Relaxed surfaces of Ta3C (C2/m)

Miller indices refer to the conventional cell with roughly a = 5.2 Å, b = 3.2 Å, c = 7.5 Å, beta = 103.2°. A slab's termination, or an adsorbate's site, needn't be the most stable one. Unless it was free, the lattice is the bulk crystal's, which may come from another functional.

A (001) slab (2 C and 6 Ta atoms), relaxed in RPBE with the first 4 atoms held:
8
Lattice="3.0616 0 0 -1.4112 2.717 0 0 0 27.3094" pbc="T T F"
Ta 0.509 1.551 6.246
C 2 0.645 7.457
Ta -0.984 2.458 8.741
Ta 1.106 1.188 11.185
Ta -1.31 2.656 13.624
C 0.169 1.757 14.888
Ta 1.642 0.862 16.172
Ta -0.725 2.3 18.56

A (001) slab with N added as an adsorbate (8 C, 1 N and 24 Ta atoms), relaxed in RPBE with the first 16 atoms held:
33
Lattice="6.1232 0 0 -2.8224 5.434 0 0 0 27.3094" pbc="T T F"
Ta 0.509 1.551 6.246
Ta 3.57 1.551 6.246
Ta -0.903 4.268 6.246
Ta 2.159 4.268 6.246
C 2 0.645 7.457
C 5.062 0.645 7.457
C 0.589 3.362 7.457
C 3.65 3.362 7.457
Ta -0.984 2.458 8.741
Ta 2.078 2.458 8.741
Ta -2.395 5.175 8.741
Ta 0.666 5.175 8.741
Ta 1.106 1.188 11.185
Ta 4.168 1.188 11.185
Ta -0.305 3.905 11.185
Ta 2.756 3.905 11.185
Ta -1.319 2.661 13.619
Ta 1.746 2.661 13.61
Ta -2.728 5.375 13.61
Ta 0.333 5.377 13.621
C 0.174 1.754 14.892
C 3.23 1.762 14.904
C -1.247 4.473 14.904
C 1.818 4.475 14.902
Ta 1.653 0.856 16.147
Ta 4.72 0.861 16.166
Ta 0.24 3.565 16.166
Ta 3.303 3.573 16.176
Ta 0.619 5.2 18.468
Ta -1.098 2.524 18.64
Ta 1.98 2.498 18.645
Ta -2.479 5.239 18.644
N 0.432 1.595 19.558

A (001) slab (8 C and 24 Ta atoms), relaxed in RPBE with the first 16 atoms held:
32
Lattice="6.1232 0 0 -2.8224 5.434 0 0 0 27.3094" pbc="T T F"
Ta 0.509 1.551 6.246
Ta 3.57 1.551 6.246
Ta -0.903 4.268 6.246
Ta 2.159 4.268 6.246
C 2 0.645 7.457
C 5.062 0.645 7.457
C 0.589 3.362 7.457
C 3.65 3.362 7.457
Ta -0.984 2.458 8.741
Ta 2.078 2.458 8.741
Ta -2.395 5.175 8.741
Ta 0.666 5.175 8.741
Ta 1.106 1.188 11.185
Ta 4.168 1.188 11.185
Ta -0.305 3.905 11.185
Ta 2.756 3.905 11.185
Ta -1.325 2.664 13.622
Ta 1.737 2.664 13.622
Ta -2.736 5.381 13.622
Ta 0.326 5.381 13.623
C 0.156 1.765 14.885
C 3.217 1.765 14.886
C -1.256 4.482 14.886
C 1.806 4.482 14.885
Ta 1.63 0.87 16.17
Ta 4.692 0.87 16.17
Ta 0.219 3.586 16.17
Ta 3.28 3.587 16.169
Ta -0.742 2.311 18.557
Ta 2.317 2.314 18.556
Ta -2.157 5.028 18.556
Ta 0.908 5.028 18.556
